Relaxed structures from a DFT study of these cases:
- a 2-atom Mo cluster on α-cristobalite SiO2(101) with 2.4 OSiMe3 and 2.4 OH per nm²
- a single Mo adatom on α-cristobalite SiO2(101) with 2.4 OSiMe3 and 2.4 OH per nm²
- a 3-atom Mo cluster on α-cristobalite SiO2(101) with 2.4 OSiMe3 and 2.4 OH per nm²
- a 4-atom Mo cluster on α-cristobalite SiO2(101) with 2.4 OSiMe3 and 2.4 OH per nm²
- a 5-atom Mo cluster on α-cristobalite SiO2(101) with 2.4 OSiMe3 and 2.4 OH per nm²
- a 6-atom Mo cluster on α-cristobalite SiO2(101) with 2.4 OSiMe3 and 2.4 OH per nm²

They can include metastable forms and reference structures, such as a clean host or a free molecule. Learned potentials proposed many of the starting structures, and made any amorphous part.

A slab (C12H48Mo3O64Si36), relaxed in r2SCAN+rVV10 with the first 40 atoms held:
163
Lattice="12.8567 0 0 -2.0524 12.6918 0 0 0 30.6" pbc="T T F"
H 7.08 2.814 2
H 3.353 5.987 2
H -0.375 9.16 2
H 8.755 12.333 2
H 1.73 0.184 2.474
H 10.859 3.357 2.474
H 7.132 6.53 2.474
H 3.405 9.703 2.474
O 5.86 1.102 3.332
O 2.133 4.275 3.332
O 11.262 7.448 3.332
O 7.535 10.621 3.332
Si 6.589 2.542 3.355
Si 2.862 5.715 3.355
Si -0.866 8.888 3.355
Si 8.264 12.061 3.355
Si 2.254 0.294 3.843
O 9.266 0.518 3.774
Si 11.383 3.467 3.843
O 5.539 3.691 3.774
Si 7.656 6.64 3.843
O 1.812 6.864 3.774
Si 3.929 9.813 3.843
O 10.942 10.037 3.774
O 0 2.816 3.898
O 9.129 5.989 3.898
O 5.402 9.162 3.898
O 1.675 12.335 3.898
Si 5.232 0.017 4.345
O 2.383 1.84 4.29
Si 1.505 3.19 4.345
O 11.512 5.013 4.29
Si 10.634 6.363 4.345
O 7.785 8.186 4.29
Si 6.907 9.536 4.345
O 4.058 11.358 4.29
O 7.806 2.577 4.414
O 4.078 5.75 4.414
O 0.351 8.923 4.414
O 9.48 12.096 4.414
Si 5.369 4.894 4.837
Si 1.648 8.072 4.833
Si 10.776 11.232 4.849
Si 9.109 1.721 4.85
O 10.407 2.68 4.864
O 6.684 5.835 4.868
O 2.959 9.014 4.864
O -0.776 12.188 4.865
O 5.301 0.625 5.841
O 10.707 6.995 5.833
O 6.978 10.157 5.834
O 1.48 3.778 5.868
O 5.088 4.308 6.312
O 1.408 7.49 6.31
O 10.562 10.589 6.313
O 8.959 1.158 6.358
O 9.587 5.096 7.203
O 5.868 8.23 7.201
O 2.029 11.423 7.174
Si 4.796 0.175 7.309
Si 10.255 6.575 7.32
Si 6.501 9.714 7.309
O 0.432 1.92 7.387
Si 1.095 3.388 7.399
O 7.305 3.791 7.565
O 3.619 6.941 7.619
Si 2.134 7.554 7.745
O 3.707 1.243 7.833
Si 5.797 4.347 7.754
O -0.139 10.017 7.762
Si -1.632 10.639 7.789
O 5.378 10.748 7.823
O 11.068 0.649 7.937
Si 9.558 1.183 7.861
O 9.128 7.591 7.862
O 0.038 4.428 8.058
Si 8.751 4.118 8.16
Si 5.083 7.25 8.223
O 2.414 3.449 8.336
O 5.887 5.849 8.35
O 11.492 6.59 8.35
O 2.235 9.065 8.321
Si 1.351 10.42 8.256
O -1.501 12.165 8.276
O 6.018 0.167 8.362
Si 12.604 0.869 8.423
O 9.549 2.73 8.429
O 7.726 9.751 8.355
O 1.269 6.658 8.748
O 8.614 0.265 8.775
Si 3.638 2.515 8.823
O 5 3.39 8.766
O 10.303 9.777 8.797
Si 5.256 12.004 8.838
Si -0.078 5.788 8.928
Si 8.974 8.861 8.868
O 8.646 4.739 9.683
O 5.009 7.873 9.713
O 1.385 11.081 9.738
H 8.418 5.663 9.846
H 4.679 8.769 9.842
H 0.924 11.915 9.874
O -0.075 1.319 9.952
H -0.079 8.63 10.081
O 3.447 1.98 10.326
O 8.708 8.281 10.333
O 5.104 11.429 10.328
H 12.043 1.723 10.5
O -0.199 5.612 10.536
Mo 10.258 3.467 10.811
H 11.214 8.375 10.844
H 5.716 1.32 10.989
C -0.571 8.409 11.03
H 7.443 1.747 11.095
H 1.561 4.134 11.096
H 2.456 7.091 11.088
H 4.311 4.853 11.363
C 6.62 1.218 11.591
H 6.246 9.535 11.577
H -0.37 9.248 11.701
H 0.901 2.584 11.79
Si 3.324 2.647 11.839
H 5.577 3.713 11.822
Si 0.063 6.825 11.764
Si 5.041 12.137 11.842
C 1.626 3.41 11.909
Si 8.301 8.191 11.947
H 7.459 12.548 11.931
C 4.556 4.028 12.039
H 7.633 5.812 12.032
C 1.907 6.987 12.027
H 5.859 7.859 11.95
H 9.398 5.936 12.141
C 6.527 8.684 12.197
Mo 12.085 4.014 12.284
H 2.822 11.168 12.283
C 8.457 6.407 12.441
H 9.531 10.287 12.44
H 6.468 1.724 12.547
H 2.335 6.149 12.58
H 2.093 7.89 12.617
C 6.73 12.129 12.636
Mo 10.407 2.541 12.665
H 2.695 0.51 12.85
C 3.789 11.143 12.792
H 1.52 3.894 12.89
C 9.435 9.306 12.913
H 4.104 10.099 12.858
H 10.435 8.883 13.018
H 7.085 11.156 12.97
C 3.417 1.292 13.097
H 4.531 4.423 13.058
H 4.401 0.835 13.169
C -0.804 6.046 13.162
H 6.364 8.955 13.244
H 11.059 6.439 13.377
H 8.756 0.099 13.51
H 8.399 6.308 13.529
H 11.984 3.111 13.826
H 3.653 11.515 13.81
H 9.035 9.461 13.919
H 3.149 1.681 14.083
H -0.239 6.02 14.1

A slab (C12H48Mo3O64Si36, net moment 2 μB), relaxed in r2SCAN+rVV10 with the first 40 atoms held:
163
Lattice="12.8567 0 0 -2.0524 12.6918 0 0 0 30.6" pbc="T T F"
H 7.08 2.814 2
H 3.353 5.987 2
H -0.375 9.16 2
H 8.755 12.333 2
H 1.73 0.184 2.474
H 10.859 3.357 2.474
H 7.132 6.53 2.474
H 3.405 9.703 2.474
O 5.86 1.102 3.332
O 2.133 4.275 3.332
O 11.262 7.448 3.332
O 7.535 10.621 3.332
Si 6.589 2.542 3.355
Si 2.862 5.715 3.355
Si -0.866 8.888 3.355
Si 8.264 12.061 3.355
Si 2.254 0.294 3.843
O 9.266 0.518 3.774
Si 11.383 3.467 3.843
O 5.539 3.691 3.774
Si 7.656 6.64 3.843
O 1.812 6.864 3.774
Si 3.929 9.813 3.843
O 10.942 10.037 3.774
O 0 2.816 3.898
O 9.129 5.989 3.898
O 5.402 9.162 3.898
O 1.675 12.335 3.898
Si 5.232 0.017 4.345
O 2.383 1.84 4.29
Si 1.505 3.19 4.345
O 11.512 5.013 4.29
Si 10.634 6.363 4.345
O 7.785 8.186 4.29
Si 6.907 9.536 4.345
O 4.058 11.358 4.29
O 7.806 2.577 4.414
O 4.078 5.75 4.414
O 0.351 8.923 4.414
O 9.48 12.096 4.414
Si 9.103 1.721 4.841
Si 5.376 4.893 4.845
Si 1.647 8.07 4.833
O 10.41 2.671 4.867
O 6.682 5.844 4.866
O 2.958 9.013 4.866
Si 10.78 11.234 4.859
O -0.774 12.192 4.865
O 5.266 0.615 5.847
O 1.51 3.808 5.848
O 10.678 6.997 5.829
O 6.973 10.163 5.834
O 8.877 1.138 6.326
O 5.166 4.306 6.331
O 1.401 7.479 6.307
O 10.62 10.64 6.358
O 9.575 5.095 7.245
O 5.837 8.258 7.208
Si 4.809 0.212 7.346
O 0.458 1.905 7.298
Si 10.231 6.571 7.316
Si 6.488 9.733 7.309
O 2.09 11.432 7.294
Si 1.096 3.387 7.354
O 3.612 6.922 7.625
O 11.065 0.607 7.702
O 7.345 3.784 7.734
Si 2.12 7.526 7.745
Si 9.567 1.188 7.783
Si 5.842 4.362 7.797
O 5.378 10.778 7.837
O 3.734 1.29 7.876
O 9.128 7.616 7.862
O -0.127 10.105 7.914
Si -1.626 10.701 7.861
O -0.021 4.391 7.971
Si 5.073 7.256 8.225
O 6.085 0.26 8.339
Si 12.531 0.917 8.318
O 2.377 3.468 8.33
Si 8.833 4.093 8.281
O 11.502 6.617 8.305
O 2.208 9.026 8.341
O 9.643 2.699 8.365
O 5.913 5.884 8.359
O 7.716 9.769 8.355
Si 1.395 10.438 8.372
O -1.581 12.214 8.417
O 1.262 6.593 8.733
O 8.687 0.268 8.77
O 4.967 3.46 8.797
O 10.297 9.802 8.836
Si 5.291 12.062 8.816
Si 3.617 2.567 8.855
Si -0.107 5.745 8.852
Si 8.968 8.882 8.857
O 4.978 7.896 9.714
O 12.454 1.536 9.813
O 8.835 4.715 9.781
H 4.577 8.767 9.803
O 1.54 11.147 9.809
H 12.04 2.396 9.932
H 8.441 5.585 9.902
H -0.088 8.481 10.089
O 8.7 8.321 10.337
O 5.123 11.535 10.329
O 3.39 2.11 10.374
O -0.306 5.441 10.426
H 0.944 10.974 10.581
H 7.422 1.873 10.824
H 5.702 1.502 10.979
H 11.243 8.329 10.962
H 2.426 6.928 11.143
C -0.532 8.221 11.051
H 4.103 5.035 11.217
H 0.957 3.779 11.351
C 6.671 1.409 11.472
H 6.269 9.704 11.529
Si 0.013 6.54 11.647
H 5.362 3.938 11.776
H -0.084 8.911 11.832
Si 5.078 12.33 11.787
Si 3.193 2.804 11.863
H 5.797 8.06 11.945
Si 8.244 8.262 11.922
H 7.511 12.643 11.884
C 4.339 4.272 11.963
C 1.828 6.682 12.023
H 0.864 2.182 12.096
C 1.392 3.141 12.119
H 7.431 5.955 12.111
H 9.192 5.953 12.07
H 2.858 11.447 12.127
C 6.505 8.857 12.173
H 6.651 1.985 12.399
H 9.487 10.35 12.358
Mo -1.031 10.685 12.39
H 2.234 5.782 12.479
C 8.324 6.484 12.46
C 6.752 12.321 12.604
H 3.351 0.548 12.693
H 1.947 7.499 12.748
C 3.778 11.369 12.742
H 4.088 10.32 12.799
H 4.311 4.746 12.947
C 9.422 9.373 12.874
H 10.416 8.91 12.996
H 7.054 11.357 13.007
H 1.216 3.601 13.095
H 10.902 5.994 13.081
C 3.625 1.522 13.152
C -0.873 6.032 13.194
H 6.362 9.16 13.214
H 8.815 0.351 13.427
Mo 1.24 10.374 13.362
H 4.668 1.45 13.452
H -0.539 5.049 13.531
H 8.339 6.404 13.55
H 3.593 11.758 13.747
H 9.061 9.592 13.88
H -0.642 6.755 13.983
Mo -0.012 11.949 13.95
H 3.025 1.702 14.054

A slab (C12H48Mo3O64Si36, net moment 2 μB), relaxed in r2SCAN+rVV10 with the first 40 atoms held:
163
Lattice="12.8567 0 0 -2.0524 12.6918 0 0 0 30.6" pbc="T T F"
H 7.08 2.814 2
H 3.353 5.987 2
H -0.375 9.16 2
H 8.755 12.333 2
H 1.73 0.184 2.474
H 10.859 3.357 2.474
H 7.132 6.53 2.474
H 3.405 9.703 2.474
O 5.86 1.102 3.332
O 2.133 4.275 3.332
O 11.262 7.448 3.332
O 7.535 10.621 3.332
Si 6.589 2.542 3.355
Si 2.862 5.715 3.355
Si -0.866 8.888 3.355
Si 8.264 12.061 3.355
Si 2.254 0.294 3.843
O 9.266 0.518 3.774
Si 11.383 3.467 3.843
O 5.539 3.691 3.774
Si 7.656 6.64 3.843
O 1.812 6.864 3.774
Si 3.929 9.813 3.843
O 10.942 10.037 3.774
O 0 2.816 3.898
O 9.129 5.989 3.898
O 5.402 9.162 3.898
O 1.675 12.335 3.898
Si 5.232 0.017 4.345
O 2.383 1.84 4.29
Si 1.505 3.19 4.345
O 11.512 5.013 4.29
Si 10.634 6.363 4.345
O 7.785 8.186 4.29
Si 6.907 9.536 4.345
O 4.058 11.358 4.29
O 7.806 2.577 4.414
O 4.078 5.75 4.414
O 0.351 8.923 4.414
O 9.48 12.096 4.414
Si 9.104 1.724 4.834
Si 5.378 4.893 4.848
Si 1.648 8.067 4.844
Si 10.777 11.232 4.847
O 10.413 2.668 4.866
O 6.682 5.846 4.864
O 2.954 9.019 4.866
O -0.777 12.193 4.869
O 5.261 0.644 5.833
O 10.689 7.003 5.827
O 6.927 10.158 5.846
O 1.536 3.779 5.855
O 8.878 1.136 6.312
O 5.188 4.305 6.337
O 1.437 7.492 6.336
O 10.58 10.592 6.314
O 9.615 5.073 7.202
Si 4.832 0.255 7.337
Si 10.229 6.566 7.312
O 5.808 8.275 7.256
Si 6.486 9.74 7.347
O 2.09 11.48 7.306
O 0.489 1.946 7.427
Si 1.138 3.427 7.38
O 11.094 0.611 7.642
O 7.381 3.8 7.745
O 3.604 6.933 7.732
Si 9.593 1.193 7.752
Si 5.873 4.367 7.802
Si 2.119 7.55 7.799
O -0.11 10.072 7.776
Si -1.632 10.622 7.794
O 3.739 1.3 7.893
O 0.033 4.472 7.913
O 9.091 7.571 7.853
O 5.395 10.773 7.949
O 6.12 0.295 8.299
Si 12.546 0.854 8.289
O 9.691 2.698 8.331
O 2.422 3.509 8.35
Si 8.882 4.096 8.267
O 11.487 6.632 8.321
Si 5.087 7.261 8.292
O 7.75 9.757 8.348
Si 1.371 10.44 8.305
O -1.56 12.158 8.305
O 5.929 5.885 8.362
O 2.22 9.069 8.365
O 8.735 0.27 8.739
O 5.008 3.449 8.796
O 1.218 6.683 8.808
O 10.341 9.7 8.769
Si 3.647 2.584 8.879
Si -0.116 5.77 8.867
Si 8.973 8.834 8.871
Si 5.312 12.114 8.858
O 8.946 4.717 9.76
O 5.066 7.858 9.798
O 1.335 11.042 9.837
O 12.426 1.264 9.884
H 8.433 5.506 9.963
H 4.697 8.732 9.957
H 1.204 11.994 9.984
H 12.212 2.167 10.148
O 8.731 8.285 10.349
O 3.411 2.074 10.378
O -0.328 5.314 10.391
O 5.112 11.785 10.413
H 7.539 2.204 10.454
H -0.158 8.256 10.614
H 10.961 8.003 10.914
H 5.891 1.828 10.962
H 3.653 5.113 10.983
H 6.64 6.16 11.085
H 6.481 9.954 11.139
H 9.8 0.78 11.197
C 6.935 1.807 11.275
H 0.87 3.526 11.395
C -0.904 7.919 11.352
Mo 10.782 12.154 11.433
H 5.129 4.297 11.505
Mo -0.38 10.513 11.462
Si 7.505 0.089 11.726
C 4.078 4.463 11.753
Si -0.375 6.188 11.815
H 2.01 6.802 11.818
Si 7.997 8.108 11.839
Si 3.205 2.819 11.868
C 7.302 6.379 11.927
C 9.349 0.195 12.003
H 8.063 5.6 12.006
C 6.624 9.346 12.032
H 7.808 11.921 12.043
H 7.054 2.495 12.117
H 0.978 1.91 12.17
C 1.378 2.937 12.161
H -0.852 8.529 12.283
H 5.676 8.851 12.255
H 10.316 5.218 12.477
C 1.31 6.411 12.56
H 4.042 5.007 12.699
H 6.685 6.306 12.828
H 9.56 0.713 12.943
C 11.312 5.269 12.92
H 6.853 10.022 12.857
H 3.473 11.923 12.916
H 1.735 5.505 12.984
H 3.624 0.73 13.083
H 1.155 3.37 13.138
H 11.667 4.244 13.053
H 9.744 9.332 13.096
C 3.95 1.771 13.202
H 5.038 1.795 13.22
C 9.227 8.37 13.199
Mo -0.68 11.624 13.2
C 4.529 12.059 13.163
H 9.976 7.582 13.263
H 1.234 7.159 13.356
H 4.931 11.083 13.439
H 11.231 5.725 13.909
H 6.64 0.014 14.041
H 8.684 8.384 14.15
H 3.587 2.114 14.176

A slab (C12H48Mo3O64Si36, net moment 2 μB), relaxed in r2SCAN+rVV10 with the first 40 atoms held:
163
Lattice="12.8567 0 0 -2.0524 12.6918 0 0 0 30.6" pbc="T T F"
H 7.08 2.814 2
H 3.353 5.987 2
H -0.375 9.16 2
H 8.755 12.333 2
H 1.73 0.184 2.474
H 10.859 3.357 2.474
H 7.132 6.53 2.474
H 3.405 9.703 2.474
O 5.86 1.102 3.332
O 2.133 4.275 3.332
O 11.262 7.448 3.332
O 7.535 10.621 3.332
Si 6.589 2.542 3.355
Si 2.862 5.715 3.355
Si -0.866 8.888 3.355
Si 8.264 12.061 3.355
Si 2.254 0.294 3.843
O 9.266 0.518 3.774
Si 11.383 3.467 3.843
O 5.539 3.691 3.774
Si 7.656 6.64 3.843
O 1.812 6.864 3.774
Si 3.929 9.813 3.843
O 10.942 10.037 3.774
O 0 2.816 3.898
O 9.129 5.989 3.898
O 5.402 9.162 3.898
O 1.675 12.335 3.898
Si 5.232 0.017 4.345
O 2.383 1.84 4.29
Si 1.505 3.19 4.345
O 11.512 5.013 4.29
Si 10.634 6.363 4.345
O 7.785 8.186 4.29
Si 6.907 9.536 4.345
O 4.058 11.358 4.29
O 7.806 2.577 4.414
O 4.078 5.75 4.414
O 0.351 8.923 4.414
O 9.48 12.096 4.414
Si 9.104 1.724 4.835
Si 5.378 4.893 4.847
Si 1.648 8.066 4.841
Si 10.777 11.232 4.848
O 10.413 2.67 4.866
O 6.681 5.848 4.864
O 2.952 9.021 4.867
O -0.777 12.194 4.869
O 5.252 0.64 5.833
O 10.693 7.016 5.82
O 6.929 10.17 5.842
O 1.527 3.775 5.857
O 8.882 1.136 6.315
O 5.194 4.307 6.338
O 1.44 7.471 6.324
O 10.593 10.587 6.315
O 9.596 5.127 7.222
Si 4.807 0.318 7.346
Si 10.218 6.616 7.31
O 5.76 8.335 7.261
Si 6.466 9.786 7.345
Si 1.124 3.483 7.393
O 2.055 11.55 7.383
O 0.456 2.017 7.506
O 11.089 0.613 7.662
O 3.604 6.913 7.742
Si 9.597 1.22 7.756
O 7.383 3.81 7.758
Si 5.883 4.4 7.8
Si 2.132 7.566 7.779
O 9.088 7.645 7.821
O -0.124 10.065 7.826
Si -1.635 10.654 7.801
O 3.741 1.408 7.855
O 0.036 4.564 7.889
O 5.387 10.845 7.927
O 6.097 0.36 8.309
Si 12.536 0.875 8.321
O 9.71 2.734 8.306
Si 8.884 4.122 8.273
O 5.966 5.931 8.323
O 11.468 6.7 8.328
Si 5.084 7.281 8.286
O 2.275 9.106 8.269
Si 1.365 10.439 8.316
O -1.539 12.198 8.266
O 2.409 3.588 8.362
O 7.714 9.794 8.367
O 8.717 0.333 8.762
O 5 3.531 8.821
O 1.204 6.77 8.822
O 10.31 9.773 8.792
Si 5.294 12.176 8.849
Si 3.639 2.661 8.878
Si -0.124 5.845 8.863
Si 8.955 8.881 8.869
O 8.945 4.719 9.776
O 5.06 7.854 9.802
O 12.363 1.242 9.921
O 1.222 10.956 9.873
H 8.44 5.51 9.989
H 4.727 8.739 9.97
H 12.335 2.159 10.218
O 8.723 8.291 10.333
H 1.904 11.48 10.312
O 3.407 2.139 10.371
O -0.336 5.381 10.385
O 5.06 11.831 10.402
H 7.481 2.261 10.458
H -0.156 8.332 10.614
H 10.96 8.07 10.91
H 5.846 1.867 10.99
H 3.67 5.166 11.039
H 6.625 6.183 11.067
H 6.476 9.971 11.093
H 9.758 0.92 11.202
C 6.896 1.85 11.284
C -0.904 7.992 11.348
H 0.868 3.597 11.352
Mo -0.55 10.63 11.416
Mo 10.498 12.145 11.505
H 5.126 4.322 11.572
Si 7.488 0.134 11.712
C 4.072 4.495 11.804
Si -0.379 6.257 11.808
H 2.011 6.853 11.809
Si 7.985 8.132 11.824
Si 3.181 2.859 11.866
C 7.274 6.409 11.916
H 7.801 11.969 11.874
C 9.337 0.244 11.952
H 8.03 5.628 12.016
C 6.626 9.391 12.003
H 0.942 1.964 12.105
H 7.024 2.529 12.132
C 1.349 2.987 12.121
H -0.849 8.604 12.276
H 5.678 8.914 12.261
H 10.31 5.291 12.48
C 1.308 6.468 12.552
H 4.025 5.021 12.76
H 6.644 6.347 12.808
H 6.882 10.09 12.8
H 9.57 0.656 12.938
C 11.31 5.337 12.916
H 11.664 4.311 13.038
H 1.725 5.557 12.973
H 3.481 11.983 12.969
H 3.562 0.744 13.055
H 1.103 3.407 13.098
H 9.71 9.348 13.112
C 3.892 1.781 13.197
H 4.98 1.798 13.237
C 9.203 8.379 13.195
Mo -0.813 11.753 13.156
C 4.549 12.098 13.17
H 9.958 7.597 13.253
H 1.24 7.214 13.35
H 4.946 11.116 13.425
H 11.238 5.787 13.908
H 6.703 0.047 14.049
H 8.653 8.372 14.142
H 3.514 2.11 14.17

A slab (C12H48Mo3O64Si36), relaxed in r2SCAN+rVV10 with the first 40 atoms held:
163
Lattice="12.8567 0 0 -2.0524 12.6918 0 0 0 30.6" pbc="T T F"
H 7.08 2.814 2
H 3.353 5.987 2
H -0.375 9.16 2
H 8.755 12.333 2
H 1.73 0.184 2.474
H 10.859 3.357 2.474
H 7.132 6.53 2.474
H 3.405 9.703 2.474
O 5.86 1.102 3.332
O 2.133 4.275 3.332
O 11.262 7.448 3.332
O 7.535 10.621 3.332
Si 6.589 2.542 3.355
Si 2.862 5.715 3.355
Si -0.866 8.888 3.355
Si 8.264 12.061 3.355
Si 2.254 0.294 3.843
O 9.266 0.518 3.774
Si 11.383 3.467 3.843
O 5.539 3.691 3.774
Si 7.656 6.64 3.843
O 1.812 6.864 3.774
Si 3.929 9.813 3.843
O 10.942 10.037 3.774
O 0 2.816 3.898
O 9.129 5.989 3.898
O 5.402 9.162 3.898
O 1.675 12.335 3.898
Si 5.232 0.017 4.345
O 2.383 1.84 4.29
Si 1.505 3.19 4.345
O 11.512 5.013 4.29
Si 10.634 6.363 4.345
O 7.785 8.186 4.29
Si 6.907 9.536 4.345
O 4.058 11.358 4.29
O 7.806 2.577 4.414
O 4.078 5.75 4.414
O 0.351 8.923 4.414
O 9.48 12.096 4.414
Si 9.103 1.718 4.84
Si 1.651 8.074 4.832
O 10.405 2.675 4.868
Si 5.374 4.895 4.852
O 6.687 5.836 4.867
O 2.96 9.017 4.864
Si 10.774 11.234 4.854
O -0.776 12.187 4.864
O 5.313 0.641 5.829
O 7.012 10.162 5.824
O 1.508 3.756 5.871
O 10.661 6.971 5.854
O 8.874 1.102 6.308
O 1.427 7.515 6.322
O 10.55 10.618 6.327
O 5.128 4.369 6.362
O 5.747 8.291 7.152
O 1.811 11.603 7.157
Si 4.7 0.289 7.275
O 9.503 5.135 7.294
Si 10.137 6.628 7.341
Si 6.419 9.76 7.261
Si 1.03 3.478 7.399
O 0.245 2.077 7.465
O 5.267 10.828 7.632
O 3.703 1.474 7.7
Si 9.453 1.157 7.81
O 3.523 7.042 7.837
Si 2.062 7.714 7.788
O 9.034 7.701 7.833
Si -1.724 10.743 7.834
O 10.96 0.62 7.885
O 7.232 3.897 7.85
Si 5.728 4.469 7.858
O 0.095 4.712 7.876
O -0.242 10.09 7.895
Si 8.751 4.139 8.315
Si 5.028 7.395 8.295
O 2.201 9.255 8.256
Si 1.255 10.569 8.278
O -1.589 12.28 8.282
O 5.877 0.188 8.379
O 9.411 2.676 8.377
O 2.279 3.51 8.43
O 5.805 5.983 8.437
O 11.334 6.703 8.436
O 7.569 9.796 8.393
Si 12.457 0.96 8.479
O 8.49 0.261 8.743
Si 5.133 12.001 8.735
Si 3.551 2.607 8.839
O 1.08 6.962 8.806
O 10.168 9.898 8.823
O 4.85 3.576 8.87
Si -0.163 5.935 8.88
Si 8.864 8.945 8.872
H 11.086 4.107 9.347
O 5.101 8.147 9.733
O 8.681 4.946 9.777
H 4.897 9.09 9.803
O 1.367 11.218 9.759
H 1.042 12.113 9.904
O 12.433 1.41 9.993
H 7.825 5.12 10.193
O 5.008 11.287 10.173
O 3.38 1.874 10.253
O 8.631 8.417 10.37
O -0.219 5.757 10.536
H 2.669 5.434 10.612
H -0.294 8.646 10.576
Mo 10.616 4.882 10.81
H 6.551 6.378 10.791
H 3.053 7.141 10.803
Mo 10.997 2.601 10.917
H 7.786 12.52 10.911
H 7.845 10.788 11.221
C 2.554 6.295 11.277
H 6.175 1.026 11.358
H 1.189 9.083 11.397
C 0.3 8.452 11.473
H 7.849 1.545 11.635
Si 0.761 6.649 11.642
C 7.452 11.734 11.594
H 10.798 7.162 11.699
Si 5.594 11.774 11.663
H 1.341 3.548 11.826
C 6.961 6.509 11.795
Si 8.384 7.727 11.846
C 7.077 0.83 11.943
Si 3.321 2.065 11.905
H 4.408 4.276 11.905
H 0.886 1.877 12.088
H 5.619 3.02 12.144
H 2.374 12.536 12.133
H 7.262 5.54 12.209
H 3.082 6.074 12.207
C 9.971 6.862 12.347
H -0.279 8.8 12.333
C 1.621 2.637 12.359
C 4.605 3.324 12.402
H 6.122 6.867 12.396
H 9.851 5.729 12.482
H 4.987 9.538 12.548
H 0.657 12.454 12.521
C 3.611 0.372 12.628
H 7.906 11.944 12.564
Mo 10.512 3.402 12.745
C 4.811 10.573 12.855
H 3.728 10.729 12.873
H 6.844 1.035 12.992
H 7.165 9.524 13.098
C 8.097 8.973 13.191
H 8.916 9.691 13.261
H 1.532 2.828 13.432
C 0.396 6.047 13.361
H 10.261 7.172 13.355
H 4.571 3.501 13.481
H 0.645 4.993 13.484
H 3.844 0.432 13.694
H -0.638 6.185 13.671
H 5.183 10.695 13.875
H 1.034 6.624 14.041
H 8.06 8.415 14.134

A slab (C12H48Mo3O64Si36, net moment 2 μB), relaxed in PBEsol with the first 40 atoms held:
163
Lattice="12.8567 0 0 -2.0524 12.6918 0 0 0 30.6" pbc="T T F"
H 7.08 2.814 2
H 3.353 5.987 2
H -0.375 9.16 2
H 8.755 12.333 2
H 1.73 0.184 2.474
H 10.859 3.357 2.474
H 7.132 6.53 2.474
H 3.405 9.703 2.474
O 5.86 1.102 3.332
O 2.133 4.275 3.332
O 11.262 7.448 3.332
O 7.535 10.621 3.332
Si 6.589 2.542 3.355
Si 2.862 5.715 3.355
Si -0.866 8.888 3.355
Si 8.264 12.061 3.355
Si 2.254 0.294 3.843
O 9.266 0.518 3.774
Si 11.383 3.467 3.843
O 5.539 3.691 3.774
Si 7.656 6.64 3.843
O 1.812 6.864 3.774
Si 3.929 9.813 3.843
O 10.942 10.037 3.774
O 0 2.816 3.898
O 9.129 5.989 3.898
O 5.402 9.162 3.898
O 1.675 12.335 3.898
Si 5.232 0.017 4.345
O 2.383 1.84 4.29
Si 1.505 3.19 4.345
O 11.512 5.013 4.29
Si 10.634 6.363 4.345
O 7.785 8.186 4.29
Si 6.907 9.536 4.345
O 4.058 11.358 4.29
O 7.806 2.577 4.414
O 4.078 5.75 4.414
O 0.351 8.923 4.414
O 9.48 12.096 4.414
Si 1.65 8.069 4.845
Si 9.104 1.72 4.854
O 10.417 2.67 4.884
Si 5.378 4.891 4.859
O 6.689 5.845 4.882
O 2.964 9.015 4.883
Si 10.782 11.233 4.87
O -0.768 12.193 4.881
O 10.687 6.991 5.841
O 6.981 10.16 5.846
O 5.268 0.601 5.865
O 1.513 3.803 5.859
O 1.392 7.485 6.329
O 8.859 1.151 6.351
O 5.166 4.311 6.358
O 10.614 10.643 6.376
O 5.834 8.257 7.222
O 0.478 1.892 7.331
O 9.59 5.072 7.261
Si 10.24 6.556 7.334
Si 6.501 9.729 7.332
Si 4.826 0.218 7.383
Si 1.104 3.385 7.376
O 2.096 11.439 7.363
O 3.609 6.914 7.642
O 11.065 0.61 7.691
Si 9.565 1.194 7.809
O 7.346 3.784 7.771
Si 5.843 4.378 7.832
Si 2.118 7.532 7.772
O 3.756 1.31 7.914
O 9.12 7.592 7.882
O -0.124 10.097 7.929
Si -1.627 10.698 7.885
O 5.391 10.779 7.869
O -0.024 4.388 7.992
Si 12.521 0.915 8.347
Si 8.837 4.099 8.326
O 11.504 6.619 8.343
Si 5.065 7.269 8.258
O 6.107 0.272 8.384
O 9.646 2.697 8.428
O 2.385 3.487 8.361
O 5.922 5.901 8.405
O 2.218 9.028 8.39
O 7.727 9.754 8.392
Si 1.388 10.439 8.434
O -1.59 12.207 8.468
O 8.71 0.265 8.822
O 1.265 6.599 8.776
Si 3.623 2.585 8.903
O 4.972 3.489 8.861
Si -0.104 5.739 8.891
Si 8.982 8.857 8.891
O 10.314 9.779 8.866
Si 5.309 12.057 8.867
O 4.956 7.917 9.75
O 12.407 1.537 9.847
O 8.843 4.737 9.826
H 4.55 8.8 9.809
H 11.962 2.397 9.93
H 8.509 5.647 9.916
O 1.497 11.125 9.891
H -0.094 8.464 10.218
O 3.378 2.118 10.424
O 8.744 8.28 10.379
O 5.141 11.506 10.379
O -0.299 5.41 10.469
H 0.927 10.863 10.682
H 7.29 1.829 11.144
H 2.498 6.752 11.121
H 5.57 1.358 11.15
C -0.473 8.18 11.211
H 11.286 8.273 11.205
H 0.906 3.783 11.421
C 6.519 1.267 11.699
H 4.195 4.86 11.659
Si 0.082 6.47 11.722
H 6.337 9.696 11.677
H 5.911 7.983 11.859
Si 5.011 12.196 11.893
H 0.71 2.121 12.028
Si 3.079 2.653 11.966
C 1.914 6.562 12.034
Si 8.346 8.271 11.991
H 0.102 8.815 12.014
H 9.385 6 12.115
H 2.844 11.118 12.08
H 7.437 12.608 12.12
C 1.282 3.056 12.154
C 6.577 8.775 12.23
H 5.312 3.639 12.306
H 9.66 10.388 12.269
C 4.281 4.022 12.367
H 7.63 5.939 12.376
H 2.804 0.367 12.531
H 2.299 5.658 12.524
Mo -0.905 10.431 12.502
C 8.541 6.52 12.593
H 6.412 1.75 12.684
H 2.079 7.412 12.728
H 4.151 10.07 12.805
C 3.748 11.097 12.752
C 6.649 12.214 12.784
C 9.488 9.475 12.888
C 3.311 1.19 13.121
H 1.086 3.441 13.169
H 11.011 5.9 13.229
H 10.45 8.984 13.2
H 6.971 11.233 13.158
C -0.75 5.928 13.292
H 6.375 8.937 13.302
H 4.347 0.915 13.356
H 4.12 4.415 13.384
Mo 1.38 10.146 13.418
H 8.63 0.206 13.646
H -0.401 4.929 13.597
H 8.695 6.493 13.684
H 9.03 9.839 13.82
H 3.49 11.462 13.766
Mo 0.131 11.705 14.023
H 2.762 1.435 14.052
H -0.472 6.647 14.083
